Relaxed structures: I4/m Hf5Te4(110) on Fm-3m TiN(100)

4 cells of Hf5Te4(110) on 13 of TiN(100), with [1-13] along [01-2]; the film is strained by +3.7% and −1.3% in the plane and −0.5% along its normal. The learned potential PET-MAD placed the film on the substrate, for up to three pairs of terminations. DFT then relaxed up to 6 Å on each side of the interface, with the rest of the substrate held and the rest of the film rigid, and the same atoms of each slab alone.

The interface (40 Hf, 78 N, 32 Te and 78 Ti atoms), relaxed in r2SCAN+rVV10:
228
Lattice="2.9929 8.9787 0 -11.9716 2.9929 0 0 0 40.32" pbc="T T F"
N -11.97 2.992 7.303
N -8.977 2.993 7.303
N -5.984 2.993 7.303
N -2.991 2.993 7.303
N 0.001 2.993 7.303
N -8.977 5.985 7.303
N -5.984 5.985 7.303
N -2.991 5.985 7.303
N 0.001 5.985 7.303
N -8.977 8.978 7.303
N -5.984 8.978 7.303
N -2.991 8.978 7.303
N 0.001 8.978 7.303
Ti -4.489 1.494 7.486
Ti -1.496 1.494 7.486
Ti -10.475 4.487 7.486
Ti -7.482 4.487 7.486
Ti -4.489 4.487 7.486
Ti -1.496 4.487 7.486
Ti 1.497 4.487 7.486
Ti -7.482 7.48 7.486
Ti -4.489 7.48 7.486
Ti -1.496 7.48 7.486
Ti 1.496 7.48 7.486
Ti -7.482 10.473 7.486
Ti -4.489 10.473 7.486
N -4.49 1.495 9.466
N -1.497 1.495 9.466
Ti -8.981 2.991 9.487
Ti -5.988 2.991 9.487
Ti -2.995 2.991 9.487
Ti -0.002 2.991 9.487
N -10.475 4.488 9.466
N -7.482 4.488 9.466
N -4.49 4.488 9.466
N -1.497 4.488 9.466
N 1.496 4.488 9.466
Ti -8.981 5.984 9.487
Ti -5.988 5.984 9.487
Ti -2.995 5.984 9.487
Ti -0.002 5.984 9.487
N -7.482 7.481 9.466
N -4.49 7.48 9.466
N -1.497 7.481 9.466
N 1.496 7.481 9.466
Ti -8.981 8.977 9.487
Ti -5.988 8.977 9.487
Ti -2.995 8.977 9.487
Ti -0.002 8.977 9.487
Ti 2.991 8.977 9.487
N -7.482 10.473 9.466
N -4.49 10.473 9.466
Ti -4.492 1.496 11.567
Ti -1.499 1.496 11.567
N -8.979 2.992 11.596
N -5.986 2.992 11.596
N -2.993 2.992 11.596
N 0 2.992 11.596
Ti -10.478 4.489 11.567
Ti -7.485 4.489 11.567
Ti -4.492 4.489 11.567
Ti -1.499 4.489 11.567
Ti 1.494 4.489 11.567
N -8.979 5.984 11.596
N -5.986 5.984 11.596
N -2.993 5.985 11.596
N 0 5.984 11.596
Ti -7.485 7.482 11.567
Ti -4.492 7.482 11.567
Ti -1.499 7.482 11.567
Ti 1.494 7.482 11.567
N -8.979 8.977 11.596
N -5.986 8.977 11.596
N -2.993 8.977 11.596
N 0 8.977 11.596
N 2.992 8.977 11.596
Ti -7.485 10.475 11.567
Ti -4.492 10.475 11.567
N -4.49 1.489 13.67
N -1.5 1.49 13.698
Ti -8.976 2.994 13.72
Ti -5.996 2.979 13.72
Ti -2.999 2.98 13.717
Ti 0.006 2.996 13.721
N -10.481 4.482 13.663
N -7.483 4.484 13.667
N -4.492 4.482 13.693
N -1.501 4.482 13.659
Ti -8.988 5.974 13.725
Ti -5.996 5.972 13.717
Ti -2.988 5.989 13.713
Ti 0.001 5.981 13.72
N -10.474 7.476 13.669
N -7.484 7.477 13.701
N -4.494 7.476 13.663
N -1.496 7.476 13.663
N 1.498 7.476 13.689
Ti -8.99 8.966 13.728
Ti -5.986 8.983 13.722
Ti -2.99 8.977 13.708
Ti -0.006 8.961 13.726
N -7.488 10.469 13.688
N -4.493 10.469 13.661
Ti -8.978 11.965 13.727
Ti -4.464 1.496 15.786
N -8.989 2.981 15.811
N -5.988 2.976 15.82
N -2.999 2.983 15.82
N -0.007 2.985 15.819
Ti -10.494 4.47 15.765
Ti -7.473 4.487 15.779
Ti -4.489 4.481 15.842
Ti -1.518 4.467 15.763
N -8.975 5.972 15.829
N -5.992 5.972 15.822
N -2.996 5.978 15.799
N 0.009 5.973 15.816
Ti -10.464 7.477 15.783
Ti -4.528 7.458 15.779
Ti -1.488 7.471 15.769
Ti 1.534 7.476 15.829
N -8.977 8.963 15.844
N -5.996 8.971 15.805
N -2.994 8.966 15.797
N 0.003 8.962 15.832
N 2.982 8.97 15.83
Ti -7.528 10.456 15.83
Ti -4.502 10.454 15.764
Ti -1.521 1.483 15.855
Ti -7.46 7.478 15.859
Ti -6.034 2.914 17.817
Ti -8.972 2.993 17.795
Ti -3.014 2.995 17.846
Ti 0.011 3.039 17.816
N -10.461 4.488 17.849
N -1.497 4.495 17.801
Ti -9.004 5.919 17.819
Ti -2.947 6.037 17.806
Ti 0.002 5.959 17.804
N -4.491 7.489 17.805
Ti -0.051 8.893 17.849
Ti -5.937 9.039 17.824
Ti -2.986 8.961 17.783
Ti -0.007 0.061 17.868
N -4.512 1.462 17.886
N -7.498 4.448 17.906
Ti -5.993 5.918 17.855
N -10.483 7.447 17.944
N -1.491 7.459 17.928
Ti -8.993 8.88 17.889
N -4.466 10.461 17.891
N 1.519 7.441 18.009
N -7.539 10.491 17.984
N -1.55 1.502 18.113
N -4.489 4.473 18.119
N -7.431 7.446 18.148
Hf -4.376 4.494 20.341
Hf -1.971 1.544 20.372
Hf -6.796 7.446 20.354
Hf -8.853 10.489 20.431
Te -3.727 7.267 20.63
Te -5.893 10.178 20.634
Te -11.081 4.303 20.663
Te -1.446 4.355 20.663
Te -4.872 1.791 21.196
Te -7.166 4.726 21.236
Te -9.518 7.734 21.236
Te 0.279 7.81 21.195
Hf -9.33 3.258 22.63
Hf -4.08 9.271 22.637
Hf 0.341 3.282 22.671
Hf -1.893 6.312 22.673
Hf -0.608 0.236 23.002
Hf -2.869 3.263 23.032
Hf -5.139 6.244 23.027
Hf -7.395 9.221 22.997
Hf -0.799 9.261 23.449
Hf -6.029 3.253 23.459
Hf -8.299 6.257 23.457
Hf 1.414 6.277 23.454
Te -10.482 4.769 24.811
Te -0.766 4.794 24.838
Te -3.016 7.787 24.849
Te -5.253 10.757 24.815
Hf -1.39 2.019 25.425
Hf -3.635 5.012 25.425
Hf -5.879 8.005 25.425
Hf -8.124 10.998 25.425
Te -4.324 2.198 25.541
Te -6.569 5.191 25.541
Te -8.814 8.184 25.541
Te 0.913 8.184 25.541
Te -10.03 2.805 27.998
Te -0.303 2.805 27.998
Te -2.548 5.798 27.998
Te -4.792 8.791 27.998
Hf -3.236 2.982 28.117
Hf -5.48 5.975 28.117
Hf -7.725 8.968 28.117
Hf 2.002 8.968 28.117
Te -6.095 3.205 28.783
Te -8.34 6.198 28.783
Te 1.387 6.198 28.783
Te -0.857 9.191 28.783
Hf -10.544 4.745 30.092
Hf -0.817 4.745 30.092
Hf -3.062 7.738 30.092
Hf -5.306 10.731 30.092
Hf -1.75 1.753 30.458
Hf -3.995 4.746 30.458
Hf -6.239 7.739 30.458
Hf -8.484 10.732 30.458
Hf -4.93 1.748 31.003
Hf -7.175 4.741 31.003
Hf -9.42 7.734 31.003
Hf 0.307 7.734 31.003
Te -9.332 3.321 32.34
Te 0.395 3.321 32.34
Te -1.849 6.314 32.34
Te -4.094 9.307 32.34
Hf -0.237 0.541 32.625
Hf -2.482 3.534 32.625
Hf -4.726 6.527 32.625
Hf -6.971 9.52 32.625
Te -5.352 3.747 33.06
Te -7.597 6.74 33.06
Te 2.13 6.74 33.06
Te -0.114 9.733 33.06

The strained slab of I4/m Hf5Te4(110) alone (40 Hf and 32 Te atoms), relaxed in r2SCAN+rVV10:
72
Lattice="2.9929 8.9787 0 -11.9716 2.9929 0 0 0 25.6" pbc="T T F"
Te -11.221 4.177 6.519
Te -1.495 4.176 6.519
Te -3.739 7.17 6.519
Te -5.985 10.162 6.519
Hf -2.122 1.403 6.959
Hf -4.367 4.397 6.959
Hf -6.611 7.388 6.96
Hf -8.857 10.383 6.96
Te -4.993 1.626 7.256
Te -7.238 4.618 7.256
Te -9.482 7.612 7.256
Te 0.244 7.611 7.256
Hf -9.379 3.187 8.58
Hf 0.348 3.188 8.58
Hf -1.897 6.18 8.58
Hf -4.141 9.174 8.58
Hf -0.635 0.176 9.12
Hf -2.879 3.168 9.12
Hf -5.124 6.161 9.12
Hf -7.369 9.154 9.12
Hf -6.087 3.155 9.494
Hf -8.332 6.148 9.494
Hf 1.395 6.148 9.494
Hf -0.85 9.141 9.494
Te -10.506 4.688 10.786
Te -0.779 4.688 10.787
Te -3.023 7.681 10.786
Te -5.268 10.674 10.787
Hf -1.394 1.931 11.462
Hf -3.639 4.924 11.462
Hf -5.883 7.917 11.462
Hf -8.128 10.91 11.462
Te -4.328 2.11 11.579
Te -6.573 5.103 11.579
Te -8.818 8.096 11.579
Te 0.909 8.096 11.579
Te -10.034 2.717 14.036
Te -0.307 2.717 14.036
Te -2.551 5.71 14.036
Te -4.796 8.703 14.036
Hf -3.239 2.894 14.155
Hf -5.484 5.887 14.155
Hf -7.729 8.879 14.155
Hf 1.998 8.88 14.155
Te -6.099 3.117 14.821
Te -8.343 6.11 14.821
Te 1.383 6.11 14.821
Te -0.861 9.103 14.821
Hf -10.548 4.657 16.13
Hf -0.821 4.657 16.13
Hf -3.065 7.65 16.13
Hf -5.31 10.643 16.13
Hf -1.754 1.665 16.495
Hf -3.998 4.658 16.495
Hf -6.243 7.651 16.495
Hf -8.488 10.644 16.495
Hf -4.934 1.66 17.041
Hf -7.179 4.653 17.041
Hf -9.424 7.646 17.041
Hf 0.303 7.645 17.041
Te -9.336 3.233 18.378
Te 0.391 3.233 18.378
Te -1.853 6.226 18.378
Te -4.098 9.218 18.378
Hf -0.241 0.453 18.662
Hf -2.485 3.446 18.662
Hf -4.73 6.439 18.662
Hf -6.975 9.431 18.662
Te -5.356 3.659 19.098
Te -7.601 6.652 19.098
Te 2.126 6.652 19.098
Te -0.118 9.645 19.098
